Relaxed structures from a DFT study of Nb (Im-3m); in shear on (123) along [11-1]

They can include metastable forms, forms that only their symmetry keeps from distorting, and reference structures, such as a clean host or a free molecule. Many lattices were held, and may come from another functional.

The crystal (Nb), relaxed in r2SCAN with its shear strain held at 1.4% and its other strains free:
{"group": "P-1", "cell": {"a": 2.843, "b": 2.853, "c": 2.86, "alpha": 109.27, "beta": 109.05, "gamma": 109.33}, "sites": [["Nb", "1a", 0, 0, 0]]}

The crystal (Nb), relaxed in r2SCAN with its shear strain held at 3.5% and its other strains free:
{"group": "P-1", "cell": {"a": 2.764, "b": 2.878, "c": 2.889, "alpha": 110.0, "beta": 108.9, "gamma": 107.9}, "sites": [["Nb", "1a", 0, 0, 0]]}

The crystal (Nb), relaxed in r2SCAN with its shear strain held at 2.45% and its other strains free:
{"group": "P-1", "cell": {"a": 2.779, "b": 2.883, "c": 2.886, "alpha": 110.04, "beta": 108.84, "gamma": 108.42}, "sites": [["Nb", "1a", 0, 0, 0]]}

The crystal (Nb), relaxed in r2SCAN with its shear strain held at 1.92% and its other strains free:
{"group": "P-1", "cell": {"a": 2.805, "b": 2.874, "c": 2.874, "alpha": 109.78, "beta": 109.06, "gamma": 108.68}, "sites": [["Nb", "1a", 0, 0, 0]]}

The crystal (Nb), relaxed in r2SCAN with its shear strain held at 7% and its other strains free:
{"group": "P-1", "cell": {"a": 2.768, "b": 2.82, "c": 2.891, "alpha": 108.87, "beta": 109.99, "gamma": 106.17}, "sites": [["Nb", "1a", 0, 0, 0]]}

The crystal (Nb), relaxed in r2SCAN with its shear strain held at 10.5% and its other strains free:
{"group": "P-1", "cell": {"a": 2.773, "b": 2.816, "c": 2.836, "alpha": 107.53, "beta": 109.92, "gamma": 105.63}, "sites": [["Nb", "1a", 0, 0, 0]]}

The crystal (Nb), relaxed in r2SCAN with its shear strain held at 14% and its other strains free:
{"group": "P-1", "cell": {"a": 2.756, "b": 2.816, "c": 2.817, "alpha": 106.81, "beta": 110.08, "gamma": 104.54}, "sites": [["Nb", "1a", 0, 0, 0]]}

The crystal (Nb), relaxed in r2SCAN with its shear strain held at 17.5% and its other strains free:
{"group": "P-1", "cell": {"a": 2.744, "b": 2.805, "c": 2.819, "alpha": 106.3, "beta": 110.77, "gamma": 103.0}, "sites": [["Nb", "1a", 0, 0, 0]]}

The crystal (Nb), relaxed in r2SCAN with its shear strain held at 21% and its other strains free:
{"group": "P-1", "cell": {"a": 2.736, "b": 2.794, "c": 2.825, "alpha": 105.96, "beta": 111.51, "gamma": 101.3}, "sites": [["Nb", "1a", 0, 0, 0]]}

The crystal (Nb), relaxed in r2SCAN with its shear strain held at 26.25% and its other strains free:
{"group": "P-1", "cell": {"a": 2.73, "b": 2.773, "c": 2.857, "alpha": 106.68, "beta": 112.95, "gamma": 97.55}, "sites": [["Nb", "1a", 0, 0, 0]]}

The crystal (Nb), relaxed in r2SCAN with its shear strain held at 24.5% and its other strains free:
{"group": "P-1", "cell": {"a": 2.731, "b": 2.782, "c": 2.839, "alpha": 106.14, "beta": 112.35, "gamma": 99.11}, "sites": [["Nb", "1a", 0, 0, 0]]}

The crystal (Nb), relaxed in PBEsol with its shear strain held at 1.4% and its other strains free:
{"group": "P-1", "cell": {"a": 2.819, "b": 2.826, "c": 2.833, "alpha": 109.26, "beta": 109.05, "gamma": 109.43}, "sites": [["Nb", "1a", 0, 0, 0]]}

The crystal (Nb), relaxed in PBEsol with its shear strain held at 3.5% and its other strains free:
{"group": "P-1", "cell": {"a": 2.773, "b": 2.833, "c": 2.84, "alpha": 109.37, "beta": 109.29, "gamma": 108.08}, "sites": [["Nb", "1a", 0, 0, 0]]}

The crystal (Nb), relaxed in PBEsol with its shear strain held at 7% and its other strains free:
{"group": "P-1", "cell": {"a": 2.758, "b": 2.797, "c": 2.842, "alpha": 108.52, "beta": 110.0, "gamma": 106.53}, "sites": [["Nb", "1a", 0, 0, 0]]}

The crystal (Nb), relaxed in PBEsol with its shear strain held at 5.25% and its other strains free:
{"group": "P-1", "cell": {"a": 2.761, "b": 2.809, "c": 2.851, "alpha": 109.04, "beta": 109.69, "gamma": 107.12}, "sites": [["Nb", "1a", 0, 0, 0]]}

The crystal (Nb), relaxed in PBEsol with its shear strain held at 10.5% and its other strains free:
{"group": "P-1", "cell": {"a": 2.753, "b": 2.793, "c": 2.803, "alpha": 107.44, "beta": 110.04, "gamma": 105.73}, "sites": [["Nb", "1a", 0, 0, 0]]}

The crystal (Nb), relaxed in PBEsol with its shear strain held at 14% and its other strains free:
{"group": "P-1", "cell": {"a": 2.735, "b": 2.789, "c": 2.792, "alpha": 106.81, "beta": 110.37, "gamma": 104.49}, "sites": [["Nb", "1a", 0, 0, 0]]}

The crystal (Nb), relaxed in PBEsol with its shear strain held at 17.5% and its other strains free:
{"group": "P-1", "cell": {"a": 2.725, "b": 2.781, "c": 2.79, "alpha": 106.24, "beta": 110.98, "gamma": 103.06}, "sites": [["Nb", "1a", 0, 0, 0]]}

The crystal (Nb), relaxed in PBEsol with its shear strain held at 21% and its other strains free:
{"group": "P-1", "cell": {"a": 2.719, "b": 2.77, "c": 2.792, "alpha": 105.83, "beta": 111.69, "gamma": 101.42}, "sites": [["Nb", "1a", 0, 0, 0]]}

The crystal (Nb), relaxed in PBEsol with its shear strain held at 24.5% and its other strains free:
{"group": "P-1", "cell": {"a": 2.717, "b": 2.759, "c": 2.798, "alpha": 105.91, "beta": 112.43, "gamma": 99.35}, "sites": [["Nb", "1a", 0, 0, 0]]}

The crystal (Nb), relaxed in PBEsol with its shear strain held at 28% and its other strains free:
{"group": "P-1", "cell": {"a": 2.715, "b": 2.742, "c": 2.834, "alpha": 107.47, "beta": 113.5, "gamma": 95.9}, "sites": [["Nb", "1a", 0, 0, 0]]}

The crystal (Nb), relaxed in PBEsol with its shear strain held at 27.12% and its other strains free:
{"group": "P-1", "cell": {"a": 2.717, "b": 2.749, "c": 2.813, "alpha": 106.61, "beta": 113.08, "gamma": 97.23}, "sites": [["Nb", "1a", 0, 0, 0]]}

The crystal (Nb), relaxed in PBEsol with its shear strain held at 26.25% and its other strains free:
{"group": "P-1", "cell": {"a": 2.716, "b": 2.752, "c": 2.807, "alpha": 106.34, "beta": 112.85, "gamma": 97.97}, "sites": [["Nb", "1a", 0, 0, 0]]}

The crystal (Nb), relaxed in RPBE with its shear strain held at 1.4% and its other strains free:
{"group": "P-1", "cell": {"a": 2.869, "b": 2.876, "c": 2.883, "alpha": 109.26, "beta": 109.04, "gamma": 109.48}, "sites": [["Nb", "1a", 0, 0, 0]]}

The crystal (Nb), relaxed in RPBE with its shear strain held at 3.5% and its other strains free:
{"group": "P-1", "cell": {"a": 2.827, "b": 2.882, "c": 2.887, "alpha": 109.29, "beta": 109.42, "gamma": 108.12}, "sites": [["Nb", "1a", 0, 0, 0]]}

The crystal (Nb), relaxed in RPBE with its shear strain held at 7% and its other strains free:
{"group": "P-1", "cell": {"a": 2.806, "b": 2.847, "c": 2.897, "alpha": 108.59, "beta": 110.21, "gamma": 106.46}, "sites": [["Nb", "1a", 0, 0, 0]]}

The crystal (Nb), relaxed in RPBE with its shear strain held at 10.5% and its other strains free:
{"group": "P-1", "cell": {"a": 2.804, "b": 2.838, "c": 2.868, "alpha": 107.56, "beta": 110.63, "gamma": 105.49}, "sites": [["Nb", "1a", 0, 0, 0]]}

The crystal (Nb), relaxed in RPBE with its shear strain held at 14% and its other strains free:
{"group": "P-1", "cell": {"a": 2.789, "b": 2.836, "c": 2.849, "alpha": 106.85, "beta": 110.85, "gamma": 104.37}, "sites": [["Nb", "1a", 0, 0, 0]]}

The crystal (Nb), relaxed in RPBE with its shear strain held at 17.5% and its other strains free:
{"group": "P-1", "cell": {"a": 2.776, "b": 2.828, "c": 2.846, "alpha": 106.29, "beta": 111.35, "gamma": 102.95}, "sites": [["Nb", "1a", 0, 0, 0]]}

The crystal (Nb), relaxed in RPBE with its shear strain held at 21% and its other strains free:
{"group": "P-1", "cell": {"a": 2.768, "b": 2.819, "c": 2.848, "alpha": 105.95, "beta": 111.97, "gamma": 101.29}, "sites": [["Nb", "1a", 0, 0, 0]]}

The crystal (Nb), relaxed in RPBE with its shear strain held at 26.25% and its other strains free:
{"group": "P-1", "cell": {"a": 2.765, "b": 2.799, "c": 2.872, "alpha": 106.72, "beta": 113.28, "gamma": 97.57}, "sites": [["Nb", "1a", 0, 0, 0]]}

The crystal (Nb), relaxed in RPBE with its shear strain held at 24.5% and its other strains free:
{"group": "P-1", "cell": {"a": 2.765, "b": 2.807, "c": 2.858, "alpha": 106.2, "beta": 112.74, "gamma": 99.07}, "sites": [["Nb", "1a", 0, 0, 0]]}
